Relaxed structures: Ti2Nb2SeS

Shear strain was applied to Ti2Nb2SeS between [010] and [001]. The strain is the decrease of the right angle between them, in hundredths of a radian. Indices refer to the conventional cell of the ordered crystal (Imma). On the tetragonal axes of the simpler crystal in which Se and S aren't told apart, [001] is of the type <001> and [010] is of the type <110>. Only the atoms relaxed in the strained cells.

Ti2Nb2SeS (Imma), relaxed in LDA (VASP):
{"group": "Imma", "cell": {"a": 4.648, "b": 4.657, "c": 18.448}, "sites": [["Nb", "4e", 0, 0.25, 0.2108], ["Nb", "4e", 0, 0.25, 0.7096], ["S", "4e", 0, 0.25, 0.0718], ["Se", "4e", 0, 0.25, 0.5602], ["Ti", "4e", 0, 0.25, 0.3835], ["Ti", "4e", 0, 0.25, 0.8834]]}

Ti2Nb2SeS (Imma), relaxed in BEEF-vdW (VASP):
{"group": "Imma", "cell": {"a": 4.721, "b": 4.725, "c": 20.083}, "sites": [["Nb", "4e", 0, 0.25, 0.213], ["Nb", "4e", 0, 0.25, 0.7113], ["S", "4e", 0, 0.25, 0.0837], ["Se", "4e", 0, 0.25, 0.5705], ["Ti", "4e", 0, 0.25, 0.3738], ["Ti", "4e", 0, 0.25, 0.8741]]}

Ti2Nb2SeS (Imma), relaxed in r2SCAN+D3(BJ)-ATM (our DFT code):
{"group": "Imma", "cell": {"a": 4.705, "b": 4.712, "c": 19.324}, "sites": [["Nb", "4e", 0, 0.25, 0.2879], ["Nb", "4e", 0, 0.25, 0.7892], ["S", "4e", 0, 0.25, 0.4214], ["Se", "4e", 0, 0.25, 0.9332], ["Ti", "4e", 0, 0.25, 0.1215], ["Ti", "4e", 0, 0.25, 0.6215]]}

Ti2Nb2SeS (Imma), relaxed in optB88-vdW (CP2K):
{"group": "Imma", "cell": {"a": 4.731, "b": 4.738, "c": 19.549}, "sites": [["Nb", "4e", 0, 0.25, 0.2875], ["Nb", "4e", 0, 0.25, 0.7891], ["S", "4e", 0, 0.25, 0.4213], ["Se", "4e", 0, 0.25, 0.934], ["Ti", "4e", 0, 0.25, 0.1226], ["Ti", "4e", 0, 0.25, 0.6225]]}

Ti2Nb2SeS (Imma), +1.12% shear strain between [010] and [001], relaxed in r2SCAN+D3(BJ) (our DFT code):
{"group": "C2/m", "cell": {"a": 19.539, "b": 4.697, "c": 4.706, "beta": 103.29}, "sites": [["Nb", "4i", 0.2103, 0, 0.9607], ["Nb", "4i", 0.2116, 0.5, 0.4619], ["S", "4i", 0.0761, 0.5, 0.3288], ["Se", "4i", 0.0646, 0, 0.817], ["Ti", "4i", 0.1195, 0, 0.3701], ["Ti", "4i", 0.1196, 0.5, 0.8706]]}

Ti2Nb2SeS (Imma), +1.12% shear strain between [010] and [001], relaxed in rVV10 (our DFT code):
{"group": "C2/m", "cell": {"a": 20.205, "b": 4.745, "c": 4.752, "beta": 102.96}, "sites": [["Nb", "4i", 0.2105, 0, 0.9613], ["Nb", "4i", 0.212, 0.5, 0.4628], ["S", "4i", 0.0789, 0.5, 0.3333], ["Se", "4i", 0.0663, 0, 0.8204], ["Ti", "4i", 0.1227, 0.5, 0.8753], ["Ti", "4i", 0.1229, 0, 0.3751]]}

Ti2Nb2SeS (Imma), +1.12% shear strain between [010] and [001], relaxed in BEEF-vdW (VASP):
{"group": "C2/m", "cell": {"a": 20.58, "b": 4.721, "c": 4.725, "beta": 102.63}, "sites": [["Nb", "4i", 0.2113, 0, 0.9625], ["Nb", "4i", 0.213, 0.5, 0.4641], ["S", "4i", 0.0836, 0.5, 0.3391], ["Se", "4i", 0.0705, 0, 0.826], ["Ti", "4i", 0.1259, 0.5, 0.8796], ["Ti", "4i", 0.1262, 0, 0.3795]]}

Ti2Nb2SeS (Imma), +1.12% shear strain between [010] and [001], relaxed in HSE06+D3(BJ) (our DFT code):
{"group": "C2/m", "cell": {"a": 18.456, "b": 4.65, "c": 4.658, "beta": 103.97}, "sites": [["Nb", "4i", 0.2089, 0, 0.9589], ["Nb", "4i", 0.2101, 0.5, 0.4598], ["S", "4i", 0.0682, 0.5, 0.3188], ["Se", "4i", 0.0581, 0, 0.8082], ["Ti", "4i", 0.113, 0.5, 0.8624], ["Ti", "4i", 0.1133, 0, 0.3619]]}

Ti2Nb2SeS (Imma), +2.25% shear strain between [010] and [001], relaxed in r2SCAN+D3(BJ) (our DFT code):
{"group": "C2/m", "cell": {"a": 19.489, "b": 4.697, "c": 4.706, "beta": 102.68}, "sites": [["Nb", "4i", 0.2103, 0, 0.9612], ["Nb", "4i", 0.2116, 0.5, 0.4622], ["S", "4i", 0.0761, 0.5, 0.3316], ["Se", "4i", 0.0647, 0, 0.8194], ["Ti", "4i", 0.1195, 0, 0.3707], ["Ti", "4i", 0.1196, 0.5, 0.8719]]}

Ti2Nb2SeS (Imma), +2.25% shear strain between [010] and [001], relaxed in rVV10 (our DFT code):
{"group": "C2/m", "cell": {"a": 20.153, "b": 4.745, "c": 4.752, "beta": 102.35}, "sites": [["Nb", "4i", 0.2105, 0, 0.9622], ["Nb", "4i", 0.212, 0.5, 0.4635], ["S", "4i", 0.0789, 0.5, 0.3375], ["Se", "4i", 0.0664, 0, 0.8245], ["Ti", "4i", 0.1227, 0.5, 0.8778], ["Ti", "4i", 0.1229, 0, 0.3771]]}

Ti2Nb2SeS (Imma), +2.25% shear strain between [010] and [001], relaxed in BEEF-vdW (VASP):
{"group": "C2/m", "cell": {"a": 20.529, "b": 4.721, "c": 4.725, "beta": 102.01}, "sites": [["Nb", "4i", 0.2114, 0, 0.9635], ["Nb", "4i", 0.213, 0.5, 0.465], ["S", "4i", 0.0837, 0.5, 0.3444], ["Se", "4i", 0.0706, 0, 0.8313], ["Ti", "4i", 0.126, 0.5, 0.883], ["Ti", "4i", 0.1262, 0, 0.3825]]}

Ti2Nb2SeS (Imma), +2.25% shear strain between [010] and [001], relaxed in HSE06+D3(BJ) (our DFT code):
{"group": "C2/m", "cell": {"a": 18.406, "b": 4.65, "c": 4.658, "beta": 103.36}, "sites": [["Nb", "4i", 0.2089, 0, 0.959], ["Nb", "4i", 0.21, 0.5, 0.4597], ["S", "4i", 0.0682, 0.5, 0.3197], ["Se", "4i", 0.0581, 0, 0.8086], ["Ti", "4i", 0.1131, 0.5, 0.8622], ["Ti", "4i", 0.1133, 0, 0.361]]}

Ti2Nb2SeS (Imma), +3.38% shear strain between [010] and [001], relaxed in r2SCAN+D3(BJ) (our DFT code):
{"group": "C2/m", "cell": {"a": 19.438, "b": 4.697, "c": 4.706, "beta": 102.07}, "sites": [["Nb", "4i", 0.2103, 0, 0.9616], ["Nb", "4i", 0.2116, 0.5, 0.4625], ["S", "4i", 0.0761, 0.5, 0.3345], ["Se", "4i", 0.0647, 0, 0.8219], ["Ti", "4i", 0.1195, 0, 0.3715], ["Ti", "4i", 0.1195, 0.5, 0.8732]]}

Ti2Nb2SeS (Imma), +3.38% shear strain between [010] and [001], relaxed in rVV10 (our DFT code):
{"group": "C2/m", "cell": {"a": 20.103, "b": 4.745, "c": 4.753, "beta": 101.73}, "sites": [["Nb", "4i", 0.2105, 0, 0.9629], ["Nb", "4i", 0.212, 0.5, 0.4643], ["S", "4i", 0.079, 0.5, 0.3417], ["Se", "4i", 0.0665, 0, 0.8285], ["Ti", "4i", 0.1227, 0.5, 0.8803], ["Ti", "4i", 0.123, 0, 0.379]]}

Ti2Nb2SeS (Imma), +3.38% shear strain between [010] and [001], relaxed in LDA (VASP):
{"group": "C2/m", "cell": {"a": 18.876, "b": 4.648, "c": 4.658, "beta": 102.34}, "sites": [["Nb", "4i", 0.2095, 0, 0.9595], ["Nb", "4i", 0.2108, 0.5, 0.4601], ["S", "4i", 0.0717, 0.5, 0.3251], ["Se", "4i", 0.0602, 0, 0.8121], ["Ti", "4i", 0.1164, 0, 0.3627], ["Ti", "4i", 0.1166, 0.5, 0.8648]]}

Ti2Nb2SeS (Imma), +3.38% shear strain between [010] and [001], relaxed in BEEF-vdW (VASP):
{"group": "C2/m", "cell": {"a": 20.478, "b": 4.721, "c": 4.726, "beta": 101.4}, "sites": [["Nb", "4i", 0.2114, 0, 0.9646], ["Nb", "4i", 0.213, 0.5, 0.466], ["S", "4i", 0.0836, 0.5, 0.3497], ["Se", "4i", 0.0706, 0, 0.8367], ["Ti", "4i", 0.1259, 0.5, 0.8865], ["Ti", "4i", 0.1262, 0, 0.3857]]}

Ti2Nb2SeS (Imma), +3.38% shear strain between [010] and [001], relaxed in r2SCAN+D3(BJ)-ATM (our DFT code):
{"group": "C2/m", "cell": {"a": 19.737, "b": 4.705, "c": 4.712, "beta": 101.87}, "sites": [["Nb", "4i", 0.2107, 0, 0.9626], ["Nb", "4i", 0.2121, 0.5, 0.4636], ["S", "4i", 0.0786, 0.5, 0.3393], ["Se", "4i", 0.0669, 0, 0.8269], ["Ti", "4i", 0.1215, 0.5, 0.8773], ["Ti", "4i", 0.1215, 0, 0.3758]]}

Ti2Nb2SeS (Imma), +3.38% shear strain between [010] and [001], relaxed in HSE06+D3(BJ) (our DFT code):
{"group": "C2/m", "cell": {"a": 18.356, "b": 4.65, "c": 4.658, "beta": 102.75}, "sites": [["Nb", "4i", 0.2088, 0, 0.959], ["Nb", "4i", 0.21, 0.5, 0.4595], ["S", "4i", 0.0682, 0.5, 0.3204], ["Se", "4i", 0.0581, 0, 0.8086], ["Ti", "4i", 0.113, 0.5, 0.8617], ["Ti", "4i", 0.1133, 0, 0.3596]]}

Ti2Nb2SeS (Imma), +3.38% shear strain between [010] and [001], relaxed in optB88-vdW (CP2K):
{"group": "C2/m", "cell": {"a": 19.96, "b": 4.731, "c": 4.739, "beta": 101.79}, "sites": [["Nb", "4i", 0.2109, 0, 0.9623], ["Nb", "4i", 0.2125, 0.5, 0.4634], ["S", "4i", 0.0787, 0.5, 0.3375], ["Se", "4i", 0.0661, 0, 0.8242], ["Ti", "4i", 0.1225, 0.5, 0.8761], ["Ti", "4i", 0.1226, 0, 0.3746]]}
